Relaxed structures: Cmcm TiSi2(021) on Fm-3m Na2Te(110)

4 cells of TiSi2(021) on 3 of Na2Te(110), with [100] along [001]; the film is strained by +2.5% and +0.4% in the plane and −0.7% along its normal. The learned potential PET-MAD placed the film on the substrate, for up to three pairs of terminations. DFT then relaxed up to 6 Å on each side of the interface, with the rest of the substrate held and the rest of the film rigid, and the same atoms of each slab alone.

The interface (48 Na, 64 Si, 24 Te and 32 Ti atoms), relaxed in r2SCAN+rVV10:
168
Lattice="0 7.2235 0 -15.3233 0 0 0 0 44.8" pbc="T T F"
Na -15.314 1.986 6.747
Na -10.206 1.986 6.747
Na -5.098 1.986 6.747
Te -12.759 3.611 6.685
Te -7.651 3.611 6.685
Te -2.543 3.611 6.685
Na -15.314 5.235 6.752
Na -10.206 5.235 6.752
Na -5.099 5.235 6.752
Te -10.217 0.002 9.125
Te -5.109 0.002 9.125
Te -0.001 0.002 9.125
Na -12.768 1.823 9.192
Na -7.66 1.823 9.192
Na -2.553 1.823 9.192
Na -12.77 5.4 9.189
Na -7.663 5.4 9.189
Na -2.555 5.4 9.189
Na -10.216 1.806 11.733
Na -5.108 1.806 11.733
Na 0 1.806 11.733
Te -12.769 3.612 11.733
Te -7.662 3.612 11.733
Te -2.554 3.612 11.733
Na -10.216 5.418 11.733
Na -5.108 5.418 11.733
Na 0 5.418 11.733
Te -10.216 0 14.287
Te -5.108 0 14.287
Te 0 0 14.287
Na -12.769 1.806 14.287
Na -7.662 1.806 14.287
Na -2.554 1.806 14.287
Na -12.769 5.418 14.287
Na -7.662 5.418 14.287
Na -2.554 5.418 14.287
Na -10.216 1.806 16.841
Na -5.108 1.806 16.841
Na 0 1.806 16.841
Te -12.769 3.612 16.841
Te -7.662 3.612 16.841
Te -2.554 3.612 16.841
Na -10.216 5.418 16.841
Na -5.108 5.418 16.841
Na 0 5.418 16.841
Te -10.216 0 19.395
Te -5.108 0 19.395
Te 0 0 19.395
Na -12.769 1.806 19.395
Na -7.662 1.806 19.395
Na -2.554 1.806 19.395
Na -12.769 5.418 19.395
Na -7.662 5.418 19.395
Na -2.554 5.418 19.395
Na -5.074 2.017 21.663
Na -5.072 5.293 21.713
Na -0.102 1.787 21.918
Te -7.649 3.654 21.905
Te -2.483 3.654 21.925
Na -0.009 5.429 21.86
Na -10.124 1.836 22.012
Te -12.854 3.502 22.023
Na -10.278 5.351 22.184
Te -4.855 0.076 23.848
Na -12.675 0.697 24.064
Na -7.278 1.887 24.462
Na -7.269 5.442 24.462
Te -9.85 0.059 24.585
Na -2.685 2.03 24.604
Na -2.712 5.339 24.589
Te -0.219 0.03 24.664
Na -14.38 4.012 24.681
Si -4.938 0.132 26.507
Si -4.858 3.748 26.526
Si -12.456 2.057 26.593
Si -12.448 5.503 26.57
Si -8.984 2.045 26.912
Si -1.349 3.744 26.863
Si -8.988 5.462 26.91
Si -1.536 0.127 27.004
Ti -14.137 0.137 27.534
Ti -10.909 0.147 27.69
Ti -6.47 1.931 27.68
Ti -14.096 3.757 27.703
Ti -6.473 5.567 27.682
Ti -3.293 1.952 27.859
Ti -10.872 3.761 27.868
Ti -3.294 5.542 27.867
Si -8.321 0.141 28.328
Si -0.63 1.965 28.349
Si -0.631 5.53 28.353
Si -8.261 3.749 28.49
Si -5.099 3.749 28.841
Si -5.119 0.138 28.885
Si -12.747 1.92 28.864
Si -12.736 5.585 28.855
Si -10.503 1.924 29.637
Si -10.501 5.587 29.639
Si -2.892 0.138 29.652
Si -2.865 3.748 29.653
Si -15.098 0.138 30.002
Si -7.466 1.933 30.064
Si -15.105 3.751 30.064
Si -7.468 5.572 30.063
Ti -12.496 0.139 30.701
Ti -4.839 1.943 30.693
Ti -12.503 3.752 30.684
Ti -4.841 5.556 30.692
Ti -9.219 0.142 30.978
Ti -1.552 1.939 30.951
Ti -9.222 3.753 30.994
Ti -1.553 5.562 30.951
Si -6.63 0.14 31.594
Si -14.287 1.937 31.578
Si -6.637 3.752 31.602
Si -14.287 5.568 31.577
Si -3.49 0.136 31.976
Si -11.152 1.942 31.976
Si -3.49 3.748 31.976
Si -11.152 5.553 31.976
Si -1.248 0.142 32.803
Si -8.909 1.948 32.803
Si -1.248 3.754 32.803
Si -8.909 5.56 32.803
Si -13.443 0.143 33.171
Si -5.781 1.949 33.171
Si -13.443 3.755 33.171
Si -5.781 5.561 33.171
Ti -10.878 0.137 33.784
Ti -3.216 1.942 33.784
Ti -10.878 3.748 33.784
Ti -3.216 5.554 33.784
Ti -7.563 0.14 34.051
Ti -15.224 1.946 34.051
Ti -7.563 3.752 34.051
Ti -15.224 5.557 34.051
Si -4.991 0.141 34.71
Si -12.653 1.947 34.71
Si -4.991 3.753 34.71
Si -12.653 5.559 34.71
Si -1.922 0.138 35.122
Si -9.584 1.944 35.122
Si -1.922 3.75 35.122
Si -9.584 5.556 35.122
Si -14.996 0.141 35.895
Si -7.334 1.946 35.895
Si -14.996 3.752 35.895
Si -7.334 5.558 35.895
Si -11.786 0.142 36.333
Si -4.124 1.948 36.333
Si -11.786 3.754 36.333
Si -4.124 5.559 36.333
Ti -9.175 0.136 36.925
Ti -1.514 1.942 36.925
Ti -9.175 3.748 36.925
Ti -1.514 5.554 36.925
Ti -5.944 0.142 37.157
Ti -13.605 1.947 37.157
Ti -5.944 3.753 37.157
Ti -13.605 5.559 37.157
Si -3.401 0.141 37.809
Si -11.062 1.947 37.809
Si -3.401 3.753 37.809
Si -11.062 5.559 37.809
Si -15.2 0.141 38.198
Si -7.538 1.946 38.198
Si -15.2 3.752 38.198
Si -7.538 5.558 38.198

The strained slab of Cmcm TiSi2(021) alone (64 Si and 32 Ti atoms), relaxed in r2SCAN+rVV10:
96
Lattice="0 7.2235 0 -15.3233 0 0 0 0 25.6" pbc="T T F"
Si -4.883 0.138 6.997
Si -12.545 1.944 6.997
Si -4.883 3.75 6.997
Si -12.545 5.556 6.997
Si -1.411 0.139 7.287
Si -9.072 1.944 7.287
Si -1.411 3.75 7.287
Si -9.072 5.556 7.287
Ti -14.166 0.138 7.995
Ti -6.504 1.944 7.995
Ti -14.166 3.75 7.995
Ti -6.504 5.556 7.995
Ti -10.967 0.139 8.287
Ti -3.305 1.944 8.287
Ti -10.967 3.75 8.287
Ti -3.305 5.556 8.287
Si -8.347 0.139 8.764
Si -0.686 1.944 8.764
Si -8.347 3.75 8.764
Si -0.686 5.556 8.764
Si -5.117 0.138 9.285
Si -12.779 1.944 9.285
Si -5.117 3.75 9.285
Si -12.779 5.556 9.285
Si -2.867 0.139 10.057
Si -10.528 1.945 10.057
Si -2.867 3.75 10.057
Si -10.528 5.556 10.057
Si -15.153 0.14 10.444
Si -7.492 1.945 10.444
Si -15.153 3.751 10.444
Si -7.492 5.557 10.444
Ti -12.547 0.138 11.11
Ti -4.885 1.944 11.11
Ti -12.547 3.75 11.11
Ti -4.885 5.555 11.11
Ti -9.248 0.139 11.39
Ti -1.587 1.945 11.39
Ti -9.248 3.751 11.39
Ti -1.587 5.557 11.39
Si -6.672 0.14 12
Si -14.334 1.946 12
Si -6.672 3.751 12
Si -14.334 5.557 12
Si -3.53 0.135 12.389
Si -11.191 1.941 12.389
Si -3.53 3.747 12.389
Si -11.191 5.553 12.389
Si -1.287 0.142 13.216
Si -8.949 1.948 13.216
Si -1.287 3.753 13.216
Si -8.949 5.559 13.216
Si -13.482 0.142 13.584
Si -5.821 1.948 13.584
Si -13.482 3.754 13.584
Si -5.821 5.56 13.584
Ti -10.917 0.136 14.197
Ti -3.256 1.942 14.197
Ti -10.917 3.747 14.197
Ti -3.256 5.553 14.197
Ti -7.602 0.139 14.464
Ti -15.264 1.945 14.464
Ti -7.602 3.751 14.464
Ti -15.264 5.557 14.464
Si -5.03 0.14 15.124
Si -12.692 1.946 15.124
Si -5.03 3.752 15.124
Si -12.692 5.558 15.124
Si -1.961 0.138 15.535
Si -9.623 1.943 15.535
Si -1.961 3.749 15.535
Si -9.623 5.555 15.535
Si -15.035 0.14 16.308
Si -7.374 1.946 16.308
Si -15.035 3.751 16.308
Si -7.374 5.557 16.308
Si -11.826 0.141 16.746
Si -4.164 1.947 16.746
Si -11.826 3.753 16.746
Si -4.164 5.559 16.746
Ti -9.215 0.135 17.338
Ti -1.553 1.941 17.338
Ti -9.215 3.747 17.338
Ti -1.553 5.553 17.338
Ti -5.983 0.141 17.571
Ti -13.645 1.947 17.571
Ti -5.983 3.753 17.571
Ti -13.645 5.559 17.571
Si -3.44 0.14 18.222
Si -11.102 1.946 18.222
Si -3.44 3.752 18.222
Si -11.102 5.558 18.222
Si -15.239 0.14 18.611
Si -7.578 1.945 18.611
Si -15.239 3.751 18.611
Si -7.578 5.557 18.611
